Relaxed structures from a DFT study of Cu at the coincidence interface of Rh(111) with Ta-terminated WC-type TaN(0001)

They can include metastable forms and reference structures, such as a clean host or a free molecule. Learned potentials proposed many of the starting structures, and made any amorphous part.

A slab (CuN39Rh96Ta52, net moment 4.5 μB), relaxed in r2SCAN with the first 42 atoms held:
188
Lattice="10.7495 0 0 -5.3747 9.3093 0 0 0 34.85" pbc="T T F"
N 0.803 2.876 13.643
N 3.677 3.555 13.647
N -1.272 5.027 13.647
N 1.627 5.719 13.626
N 4.501 6.427 13.643
N -0.423 7.855 13.643
N 2.477 8.576 13.647
N 10.725 0.002 13.669
N 2.876 0.699 13.669
N 5.783 1.403 13.678
N 8.663 2.167 13.678
N 6.561 4.279 13.678
N -3.345 7.148 13.669
Ta 4.581 0.181 15.133
Ta 7.5 0.917 15.143
Ta -0.427 1.738 15.133
Ta 2.408 2.373 15.134
Ta 5.281 3.034 15.143
Ta 8.224 3.897 15.143
Ta 0.376 4.587 15.11
Ta 3.234 5.202 15.11
Ta 6.103 5.931 15.133
Ta -1.661 6.716 15.134
Ta 1.272 7.369 15.11
Ta 4.135 8.069 15.134
Ta -3.747 8.822 15.115
Rh 1.627 5.719 17.247
Rh 1.612 1.021 17.314
Rh 0.365 3.272 17.317
Rh 3.107 3.513 17.302
Rh -1.023 5.542 17.302
Rh 4.377 5.85 17.317
Rh 0.139 8.036 17.317
Rh -2.434 8.082 17.314
Rh 2.798 8.104 17.302
Rh 5.704 8.055 17.314
Rh 9.627 0.943 17.37
Rh 4.24 1.18 17.37
Rh 7.139 5.726 17.37
Rh 6.875 1.106 17.512
Rh 8.373 3.261 17.512
Rh 5.757 3.482 17.512
Cu 4.11 1.902 4.613
Ta 4.534 0.19 6.497
Ta 7.427 0.943 6.496
Ta -0.443 1.661 6.509
Ta 2.414 2.386 6.495
Ta 5.377 3.124 6.498
Ta 8.239 3.813 6.508
Ta 0.384 4.521 6.504
Ta 3.278 5.253 6.491
Ta 6.176 5.96 6.509
Ta -1.676 6.674 6.506
Ta 1.216 7.39 6.505
Ta 4.108 8.107 6.503
Ta -3.756 8.814 6.496
N 2.864 0.701 7.957
N 5.768 1.421 7.958
N 8.657 2.139 7.971
N 0.786 2.858 7.974
N 3.693 3.575 7.955
N 6.599 4.297 7.977
N -1.269 5.003 7.972
N 1.627 5.721 7.964
N 4.521 6.438 7.967
N -3.336 7.151 7.97
N -0.437 7.854 7.974
N 2.457 8.585 7.967
N 5.347 9.299 7.969
Ta 4.522 0.229 9.366
Ta 7.415 0.947 9.369
Ta -0.441 1.662 9.373
Ta 2.455 2.376 9.363
Ta 5.348 3.092 9.367
Ta 8.241 3.811 9.375
Ta 0.386 4.527 9.366
Ta 3.282 5.239 9.361
Ta 6.174 5.959 9.373
Ta -1.682 6.674 9.371
Ta 1.216 7.391 9.366
Ta 4.109 8.107 9.369
Ta -3.747 8.824 9.368
N 2.87 0.705 10.807
N 5.765 1.421 10.809
N 8.655 2.142 10.813
N 0.801 2.855 10.805
N 3.696 3.565 10.801
N 6.584 4.285 10.814
N -1.272 5.005 10.806
N 1.628 5.719 10.796
N 4.521 6.436 10.805
N -3.337 7.152 10.811
N -0.44 7.868 10.805
N 2.458 8.588 10.806
N 5.349 9.303 10.811
Ta 4.528 0.224 12.248
Ta 2.456 2.373 12.245
Ta 0.384 4.53 12.236
Ta 3.279 5.237 12.235
Ta -1.685 6.676 12.247
Ta 1.219 7.391 12.236
Ta 4.111 8.11 12.247
Ta -3.747 8.823 12.25
Ta 7.423 0.948 12.255
Ta -0.439 1.67 12.251
Ta 5.347 3.086 12.254
Ta 8.236 3.814 12.257
Ta 6.167 5.955 12.251
Rh 0.276 0.277 19.592
Rh 2.966 0.302 19.591
Rh 5.604 0.266 19.64
Rh 8.291 0.278 19.634
Rh -1.01 2.58 19.64
Rh 1.669 2.636 19.6
Rh 4.334 2.671 19.633
Rh -2.364 4.901 19.634
Rh 0.315 4.92 19.602
Rh 2.977 4.982 19.601
Rh 5.668 5.004 19.64
Rh -1.062 7.226 19.6
Rh -3.731 7.27 19.591
Rh 1.592 7.257 19.601
Rh 4.278 7.297 19.6
Rh 7.003 2.617 19.703
Rh 0.304 1.827 21.802
Rh 2.979 1.844 21.803
Rh 5.648 1.843 21.829
Rh 8.351 1.829 21.83
Rh -1.041 4.147 21.812
Rh 1.645 4.165 21.799
Rh 4.325 4.193 21.812
Rh 7.011 4.176 21.83
Rh -2.403 6.488 21.803
Rh 0.275 6.483 21.799
Rh 2.967 6.51 21.799
Rh 5.662 6.518 21.802
Rh -3.746 8.823 21.792
Rh -1.08 8.813 21.802
Rh 1.602 8.818 21.812
Rh 4.31 8.826 21.803
Rh 1.634 1.063 24.012
Rh 4.313 1.058 24.011
Rh 7.003 1.06 24.013
Rh 9.701 1.063 24.01
Rh 0.295 3.391 24.007
Rh 2.976 3.394 24.005
Rh 5.659 3.396 24.013
Rh 8.354 3.392 24.013
Rh -1.056 5.717 24.005
Rh 1.63 5.719 23.997
Rh 4.314 5.727 24.007
Rh 7.002 5.727 24.011
Rh -2.403 8.044 24.012
Rh 0.282 8.04 24.007
Rh 2.971 8.047 24.005
Rh 5.661 8.05 24.012
Rh 0.286 0.289 26.194
Rh 2.971 0.287 26.194
Rh 5.658 0.287 26.188
Rh 8.348 0.289 26.187
Rh -1.057 2.616 26.187
Rh 1.631 2.615 26.19
Rh 4.315 2.615 26.187
Rh 7.003 2.616 26.187
Rh -2.404 4.945 26.187
Rh 0.285 4.943 26.187
Rh 2.972 4.945 26.186
Rh 5.658 4.945 26.188
Rh -3.748 7.272 26.194
Rh -1.062 7.269 26.189
Rh 1.627 7.27 26.187
Rh 4.315 7.274 26.189
Rh 0.29 1.842 28.344
Rh 2.979 1.839 28.345
Rh 5.664 1.839 28.341
Rh 8.352 1.841 28.341
Rh -1.055 4.167 28.341
Rh 1.635 4.168 28.34
Rh 4.321 4.168 28.341
Rh 7.006 4.168 28.341
Rh -2.401 6.494 28.345
Rh 0.288 6.494 28.34
Rh 2.975 6.496 28.34
Rh 5.661 6.495 28.345
Rh -3.743 8.823 28.349
Rh -1.054 8.82 28.345
Rh 1.632 8.822 28.341
Rh 4.319 8.825 28.346

A slab (CuN39Rh95Ta52, net moment 3.3 μB), relaxed in r2SCAN with the first 42 atoms held:
187
Lattice="10.7495 0 0 -5.3747 9.3093 0 0 0 34.85" pbc="T T F"
N 0.803 2.876 13.643
N 3.677 3.555 13.647
N -1.272 5.027 13.647
N 1.627 5.719 13.626
N 4.501 6.427 13.643
N -0.423 7.855 13.643
N 2.477 8.576 13.647
N 10.725 0.002 13.669
N 2.876 0.699 13.669
N 5.783 1.403 13.678
N 8.663 2.167 13.678
N 6.561 4.279 13.678
N -3.345 7.148 13.669
Ta 4.581 0.181 15.133
Ta 7.5 0.917 15.143
Ta -0.427 1.738 15.133
Ta 2.408 2.373 15.134
Ta 5.281 3.034 15.143
Ta 8.224 3.897 15.143
Ta 0.376 4.587 15.11
Ta 3.234 5.202 15.11
Ta 6.103 5.931 15.133
Ta -1.661 6.716 15.134
Ta 1.272 7.369 15.11
Ta 4.135 8.069 15.134
Ta -3.747 8.822 15.115
Rh 1.627 5.719 17.247
Rh 1.612 1.021 17.314
Rh 0.365 3.272 17.317
Rh 3.107 3.513 17.302
Rh -1.023 5.542 17.302
Rh 4.377 5.85 17.317
Rh 0.139 8.036 17.317
Rh -2.434 8.082 17.314
Rh 2.798 8.104 17.302
Rh 5.704 8.055 17.314
Rh 9.627 0.943 17.37
Rh 4.24 1.18 17.37
Rh 7.139 5.726 17.37
Rh 6.875 1.106 17.512
Rh 8.373 3.261 17.512
Rh 5.757 3.482 17.512
Ta 4.521 0.229 6.504
Ta 7.415 0.946 6.505
Ta -0.44 1.661 6.504
Ta 2.454 2.376 6.503
Ta 5.349 3.093 6.505
Ta 8.241 3.809 6.505
Ta 0.386 4.525 6.5
Ta 3.281 5.241 6.5
Ta 6.175 5.957 6.504
Ta -1.681 6.674 6.503
Ta 1.214 7.391 6.5
Ta 4.108 8.107 6.503
Ta -3.748 8.822 6.504
N 2.868 0.705 7.97
N 5.762 1.422 7.971
N 8.656 2.139 7.971
N 0.8 2.854 7.968
N 3.695 3.569 7.968
N 6.588 4.287 7.971
N -1.269 5.003 7.968
N 1.627 5.719 7.964
N 4.522 6.435 7.968
N -3.336 7.152 7.97
N -0.441 7.868 7.968
N 2.455 8.585 7.968
N 5.349 9.301 7.97
Ta 4.522 0.228 9.37
Ta 7.417 0.946 9.371
Ta -0.44 1.663 9.37
Ta 2.454 2.376 9.367
Ta 5.348 3.092 9.371
Ta 8.241 3.81 9.371
Ta 0.386 4.526 9.363
Ta 3.281 5.241 9.363
Ta 6.174 5.957 9.37
Ta -1.682 6.674 9.367
Ta 1.215 7.391 9.363
Ta 4.109 8.107 9.367
Ta -3.747 8.822 9.37
N 2.87 0.704 10.811
N 5.765 1.421 10.813
N 8.655 2.143 10.812
N 0.801 2.855 10.804
N 3.696 3.565 10.805
N 6.585 4.285 10.812
N -1.273 5.005 10.805
N 1.627 5.719 10.796
N 4.521 6.435 10.804
N -3.337 7.151 10.811
N -0.44 7.867 10.804
N 2.458 8.588 10.805
N 5.349 9.303 10.811
Ta -0.439 1.67 12.25
Ta 2.456 2.373 12.246
Ta 0.384 4.53 12.235
Ta 3.279 5.237 12.235
Ta -1.685 6.675 12.246
Ta 1.219 7.391 12.235
Ta 4.111 8.11 12.246
Ta 4.528 0.224 12.25
Ta 7.423 0.948 12.256
Ta 5.347 3.086 12.256
Ta 8.236 3.814 12.256
Ta 6.167 5.955 12.25
Ta -3.748 8.822 12.251
Rh 0.277 0.277 19.59
Rh 2.966 0.301 19.59
Rh 5.604 0.267 19.641
Rh 8.29 0.279 19.634
Rh -1.012 2.58 19.64
Rh 1.669 2.636 19.598
Rh 4.335 2.671 19.633
Rh -2.365 4.899 19.634
Rh 0.314 4.92 19.601
Rh 2.976 4.981 19.601
Rh 5.668 5.004 19.641
Rh -1.062 7.225 19.599
Rh -3.732 7.27 19.59
Rh 1.592 7.257 19.601
Rh 4.277 7.297 19.598
Rh 7.003 2.616 19.712
Rh 0.305 1.827 21.799
Rh 2.979 1.844 21.799
Rh 5.646 1.841 21.837
Rh 8.352 1.828 21.837
Rh -1.041 4.148 21.811
Rh 1.644 4.165 21.797
Rh 4.324 4.193 21.81
Rh 7.011 4.178 21.837
Rh -2.402 6.489 21.8
Rh 0.274 6.484 21.798
Rh 2.966 6.51 21.797
Rh 5.661 6.519 21.799
Rh -3.746 8.822 21.794
Rh -1.081 8.812 21.799
Rh 1.602 8.817 21.811
Rh 4.31 8.826 21.799
Rh 1.633 1.062 24.012
Rh 4.314 1.059 24.005
Rh 7.003 1.059 24.018
Rh 9.699 1.064 24.004
Rh 0.295 3.39 24.006
Rh 2.976 3.393 24.003
Rh 5.657 3.397 24.018
Rh 8.355 3.393 24.018
Rh -1.057 5.717 24.004
Rh 1.63 5.719 23.997
Rh 4.315 5.727 24.006
Rh 7.002 5.725 24.004
Rh -2.404 8.045 24.012
Rh 0.282 8.041 24.006
Rh 2.972 8.047 24.003
Rh 5.662 8.051 24.011
Rh 0.3 0.282 26.202
Rh 2.96 0.281 26.202
Rh 5.651 0.289 26.185
Rh 8.355 0.291 26.185
Rh -1.055 2.61 26.184
Rh 1.631 2.61 26.189
Rh 4.313 2.609 26.184
Rh 7.003 2.617 26.19
Rh 0.284 4.943 26.182
Rh 2.974 4.944 26.181
Rh -2.408 4.951 26.184
Rh 5.663 4.95 26.185
Rh -3.748 7.287 26.202
Rh -1.066 7.272 26.189
Rh 1.627 7.272 26.182
Rh 4.32 7.277 26.189
Rh 2.979 1.849 28.339
Rh 5.659 1.835 28.34
Rh 8.358 1.839 28.339
Rh 0.291 1.852 28.338
Rh -1.056 4.167 28.338
Rh 1.635 4.167 28.338
Rh 4.321 4.169 28.338
Rh 7.006 4.175 28.34
Rh -2.394 6.491 28.339
Rh 0.287 6.493 28.338
Rh 2.977 6.499 28.338
Rh 5.653 6.492 28.339
Rh -1.045 8.816 28.338
Rh 1.632 8.823 28.338
Rh 4.313 8.821 28.339
Cu -3.742 8.823 28.391

A slab (CuN39Rh95Ta52, net moment 3.3 μB), relaxed in r2SCAN with the first 42 atoms held:
187
Lattice="10.7495 0 0 -5.3747 9.3093 0 0 0 34.85" pbc="T T F"
N 0.803 2.876 13.643
N 3.677 3.555 13.647
N -1.272 5.027 13.647
N 1.627 5.719 13.626
N 4.501 6.427 13.643
N -0.423 7.855 13.643
N 2.477 8.576 13.647
N 10.725 0.002 13.669
N 2.876 0.699 13.669
N 5.783 1.403 13.678
N 8.663 2.167 13.678
N 6.561 4.279 13.678
N -3.345 7.148 13.669
Ta 4.581 0.181 15.133
Ta 7.5 0.917 15.143
Ta -0.427 1.738 15.133
Ta 2.408 2.373 15.134
Ta 5.281 3.034 15.143
Ta 8.224 3.897 15.143
Ta 0.376 4.587 15.11
Ta 3.234 5.202 15.11
Ta 6.103 5.931 15.133
Ta -1.661 6.716 15.134
Ta 1.272 7.369 15.11
Ta 4.135 8.069 15.134
Ta -3.747 8.822 15.115
Rh 1.627 5.719 17.247
Rh 1.612 1.021 17.314
Rh 0.365 3.272 17.317
Rh 3.107 3.513 17.302
Rh -1.023 5.542 17.302
Rh 4.377 5.85 17.317
Rh 0.139 8.036 17.317
Rh -2.434 8.082 17.314
Rh 2.798 8.104 17.302
Rh 5.704 8.055 17.314
Rh 9.627 0.943 17.37
Rh 4.24 1.18 17.37
Rh 7.139 5.726 17.37
Rh 6.875 1.106 17.512
Rh 8.373 3.261 17.512
Rh 5.757 3.482 17.512
Ta 4.521 0.229 6.504
Ta 7.415 0.946 6.505
Ta -0.44 1.661 6.504
Ta 2.454 2.376 6.503
Ta 5.349 3.093 6.505
Ta 8.241 3.809 6.505
Ta 0.386 4.525 6.5
Ta 3.281 5.241 6.5
Ta 6.175 5.957 6.504
Ta -1.681 6.674 6.503
Ta 1.214 7.391 6.5
Ta 4.108 8.107 6.503
Ta -3.748 8.822 6.505
N 2.868 0.705 7.97
N 5.762 1.422 7.971
N 8.656 2.139 7.971
N 0.8 2.854 7.968
N 3.695 3.569 7.968
N 6.588 4.287 7.971
N -1.269 5.003 7.968
N 1.627 5.719 7.964
N 4.522 6.436 7.968
N -3.335 7.152 7.97
N -0.441 7.868 7.968
N 2.455 8.585 7.968
N 5.349 9.301 7.97
Ta 4.522 0.228 9.37
Ta 7.417 0.946 9.371
Ta -0.44 1.663 9.37
Ta 2.455 2.376 9.367
Ta 5.348 3.092 9.371
Ta 8.241 3.81 9.371
Ta 0.386 4.526 9.363
Ta 3.281 5.241 9.363
Ta 6.174 5.957 9.37
Ta -1.682 6.674 9.367
Ta 1.215 7.391 9.363
Ta 4.109 8.107 9.367
Ta -3.748 8.822 9.37
N 2.87 0.704 10.811
N 5.765 1.421 10.812
N 8.655 2.143 10.812
N 0.8 2.855 10.804
N 3.696 3.566 10.805
N 6.585 4.285 10.812
N -1.272 5.005 10.805
N 1.627 5.719 10.796
N 4.521 6.435 10.804
N -3.337 7.151 10.811
N -0.44 7.867 10.804
N 2.458 8.587 10.805
N 5.349 9.303 10.811
Ta 2.456 2.373 12.246
Ta 0.384 4.53 12.235
Ta 3.279 5.237 12.235
Ta -1.685 6.675 12.246
Ta 1.219 7.39 12.235
Ta 4.111 8.11 12.246
Ta 4.528 0.224 12.25
Ta 7.423 0.948 12.256
Ta -0.439 1.67 12.25
Ta 5.347 3.086 12.256
Ta 8.236 3.815 12.256
Ta 6.167 5.955 12.25
Ta -3.748 8.822 12.251
Rh 0.277 0.281 19.598
Rh 2.967 0.304 19.59
Rh 5.604 0.266 19.64
Rh 8.288 0.28 19.633
Rh -1.011 2.581 19.637
Rh 1.67 2.637 19.597
Rh 4.334 2.672 19.632
Rh -2.363 4.9 19.632
Rh 0.315 4.92 19.605
Rh 2.976 4.982 19.598
Rh 5.668 5.002 19.64
Rh -1.061 7.227 19.598
Rh -3.728 7.268 19.598
Rh 1.591 7.258 19.598
Rh 4.274 7.295 19.606
Rh 7.003 2.618 19.703
Rh 0.303 1.828 21.802
Rh 2.979 1.845 21.802
Rh 5.649 1.844 21.829
Rh 8.35 1.831 21.829
Rh -1.039 4.149 21.813
Rh 1.642 4.166 21.799
Rh 4.324 4.193 21.811
Rh 7.011 4.176 21.829
Rh -2.402 6.489 21.804
Rh 0.275 6.481 21.8
Rh 2.965 6.51 21.799
Rh 5.661 6.52 21.797
Rh -3.747 8.824 21.788
Rh -1.08 8.814 21.802
Rh 1.6 8.819 21.811
Rh 4.309 8.827 21.798
Rh 1.635 1.063 24.01
Rh 4.313 1.059 24.011
Rh 7.002 1.062 24.012
Rh 9.701 1.064 24.008
Rh 0.295 3.387 24.005
Rh 2.968 3.399 24.006
Rh 5.659 3.396 24.013
Rh 8.362 3.398 24.014
Rh -1.061 5.72 24.003
Rh 1.635 5.723 23.995
Rh 4.315 5.728 24.004
Rh 7.001 5.728 24.008
Rh -2.404 8.046 24.01
Rh 0.282 8.031 24.008
Rh 2.972 8.05 24.002
Rh 5.661 8.051 24.009
Cu 0.286 4.945 26.145
Rh 0.286 0.289 26.184
Rh 2.973 0.289 26.192
Rh 5.658 0.287 26.191
Rh 8.347 0.291 26.184
Rh -1.054 2.619 26.186
Rh 1.629 2.617 26.189
Rh 4.313 2.616 26.19
Rh 7.005 2.619 26.19
Rh -2.402 4.948 26.186
Rh 2.969 4.948 26.185
Rh 5.658 4.944 26.185
Rh -3.749 7.274 26.184
Rh -1.062 7.268 26.188
Rh 1.627 7.269 26.186
Rh 4.317 7.276 26.18
Rh 0.29 1.846 28.333
Rh 2.974 1.843 28.344
Rh 5.664 1.841 28.341
Rh 8.356 1.844 28.339
Rh -1.043 4.175 28.302
Rh 1.622 4.176 28.302
Rh 4.317 4.173 28.339
Rh 7.009 4.173 28.34
Rh -2.398 6.494 28.334
Rh 0.287 6.482 28.302
Rh 2.973 6.497 28.328
Rh 5.661 6.498 28.338
Rh -3.744 8.823 28.342
Rh -1.056 8.817 28.343
Rh 1.632 8.82 28.339
Rh 4.32 8.826 28.339

A slab (CuN39Rh96Ta52, net moment 4.6 μB), relaxed in r2SCAN with the first 42 atoms held:
188
Lattice="10.7495 0 0 -5.3747 9.3093 0 0 0 34.85" pbc="T T F"
N 0.803 2.876 13.643
N 3.677 3.555 13.647
N -1.272 5.027 13.647
N 1.627 5.719 13.626
N 4.501 6.427 13.643
N -0.423 7.855 13.643
N 2.477 8.576 13.647
N 10.725 0.002 13.669
N 2.876 0.699 13.669
N 5.783 1.403 13.678
N 8.663 2.167 13.678
N 6.561 4.279 13.678
N -3.345 7.148 13.669
Ta 4.581 0.181 15.133
Ta 7.5 0.917 15.143
Ta -0.427 1.738 15.133
Ta 2.408 2.373 15.134
Ta 5.281 3.034 15.143
Ta 8.224 3.897 15.143
Ta 0.376 4.587 15.11
Ta 3.234 5.202 15.11
Ta 6.103 5.931 15.133
Ta -1.661 6.716 15.134
Ta 1.272 7.369 15.11
Ta 4.135 8.069 15.134
Ta -3.747 8.822 15.115
Rh 1.627 5.719 17.247
Rh 1.612 1.021 17.314
Rh 0.365 3.272 17.317
Rh 3.107 3.513 17.302
Rh -1.023 5.542 17.302
Rh 4.377 5.85 17.317
Rh 0.139 8.036 17.317
Rh -2.434 8.082 17.314
Rh 2.798 8.104 17.302
Rh 5.704 8.055 17.314
Rh 9.627 0.943 17.37
Rh 4.24 1.18 17.37
Rh 7.139 5.726 17.37
Rh 6.875 1.106 17.512
Rh 8.373 3.261 17.512
Rh 5.757 3.482 17.512
Cu 4.11 1.902 4.612
Ta 4.534 0.19 6.497
Ta 7.427 0.943 6.496
Ta -0.442 1.66 6.509
Ta 2.414 2.386 6.495
Ta 5.377 3.123 6.498
Ta 8.239 3.813 6.508
Ta 0.384 4.521 6.504
Ta 3.278 5.253 6.491
Ta 6.176 5.959 6.509
Ta -1.676 6.674 6.506
Ta 1.215 7.39 6.505
Ta 4.108 8.106 6.503
Ta -3.756 8.813 6.496
N 2.864 0.701 7.957
N 5.768 1.421 7.958
N 8.657 2.139 7.971
N 0.786 2.858 7.974
N 3.693 3.575 7.955
N 6.599 4.297 7.977
N -1.269 5.003 7.972
N 1.627 5.721 7.964
N 4.521 6.438 7.966
N -3.336 7.151 7.969
N -0.437 7.853 7.973
N 2.457 8.585 7.967
N 5.348 9.299 7.969
Ta 4.522 0.229 9.365
Ta 7.415 0.946 9.369
Ta -0.441 1.662 9.373
Ta 2.455 2.376 9.363
Ta 5.348 3.091 9.367
Ta 8.241 3.81 9.374
Ta 0.386 4.527 9.366
Ta 3.282 5.239 9.361
Ta 6.174 5.959 9.373
Ta -1.682 6.674 9.37
Ta 1.216 7.39 9.366
Ta 4.109 8.107 9.369
Ta -3.746 8.824 9.368
N 2.87 0.705 10.807
N 5.765 1.421 10.809
N 8.655 2.142 10.813
N 0.801 2.854 10.805
N 3.696 3.565 10.801
N 6.585 4.284 10.813
N -1.272 5.005 10.806
N 1.628 5.719 10.796
N 4.521 6.435 10.805
N -3.337 7.151 10.811
N -0.44 7.868 10.805
N 2.458 8.588 10.805
N 5.349 9.303 10.811
Ta 4.528 0.224 12.248
Ta 2.456 2.373 12.245
Ta 0.384 4.53 12.236
Ta 3.279 5.237 12.235
Ta -1.685 6.675 12.247
Ta 1.219 7.391 12.236
Ta 4.111 8.11 12.247
Ta -3.747 8.823 12.25
Ta 7.423 0.948 12.255
Ta -0.438 1.67 12.251
Ta 5.347 3.086 12.254
Ta 8.236 3.814 12.257
Ta 6.167 5.955 12.251
Rh 0.279 0.279 19.592
Rh 2.969 0.304 19.591
Rh 5.607 0.268 19.641
Rh 8.294 0.28 19.634
Rh -1.007 2.582 19.64
Rh 1.672 2.638 19.599
Rh 4.337 2.673 19.634
Rh -2.361 4.902 19.634
Rh 0.318 4.923 19.601
Rh 2.98 4.984 19.601
Rh 5.671 5.006 19.64
Rh -1.058 7.228 19.601
Rh -3.728 7.272 19.592
Rh 1.596 7.259 19.602
Rh 4.281 7.299 19.6
Rh 7.006 2.618 19.704
Rh 0.309 1.83 21.802
Rh 2.984 1.847 21.803
Rh 5.654 1.846 21.83
Rh 8.356 1.833 21.83
Rh -1.035 4.151 21.812
Rh 1.65 4.168 21.799
Rh 4.331 4.196 21.812
Rh 7.017 4.179 21.83
Rh -2.397 6.491 21.803
Rh 0.28 6.487 21.799
Rh 2.972 6.513 21.799
Rh 5.668 6.521 21.802
Rh -3.741 8.826 21.792
Rh -1.075 8.817 21.803
Rh 1.607 8.821 21.812
Rh 4.315 8.829 21.803
Rh 1.642 1.068 24.012
Rh 4.32 1.062 24.011
Rh 7.01 1.065 24.013
Rh 9.709 1.068 24.011
Rh 0.303 3.396 24.007
Rh 2.984 3.398 24.005
Rh 5.667 3.4 24.014
Rh 8.361 3.397 24.013
Rh -1.049 5.722 24.006
Rh 1.637 5.724 23.998
Rh 4.321 5.731 24.007
Rh 7.009 5.732 24.011
Rh -2.396 8.049 24.012
Rh 0.289 8.045 24.008
Rh 2.979 8.052 24.005
Rh 5.668 8.055 24.012
Rh 0.295 0.295 26.194
Rh 2.98 0.293 26.195
Rh 5.667 0.293 26.188
Rh 8.357 0.294 26.187
Rh -1.048 2.622 26.188
Rh 1.64 2.621 26.19
Rh 4.324 2.62 26.187
Rh 7.012 2.622 26.188
Rh 0.294 4.948 26.187
Rh -2.395 4.951 26.187
Rh 2.981 4.95 26.187
Rh 5.667 4.951 26.188
Rh -3.739 7.278 26.194
Rh -1.053 7.275 26.19
Rh 1.636 7.276 26.187
Rh 4.324 7.279 26.19
Rh 0.3 1.849 28.345
Rh 2.989 1.846 28.346
Rh 5.674 1.845 28.342
Rh 8.361 1.848 28.342
Rh -1.045 4.173 28.342
Rh 1.644 4.174 28.341
Rh 4.33 4.175 28.342
Rh 7.016 4.174 28.342
Rh -2.391 6.5 28.346
Rh 0.298 6.5 28.341
Rh 2.985 6.502 28.341
Rh 5.671 6.502 28.345
Rh -3.733 8.829 28.35
Rh -1.044 8.826 28.345
Rh 1.641 8.828 28.342
Rh 4.329 8.831 28.346
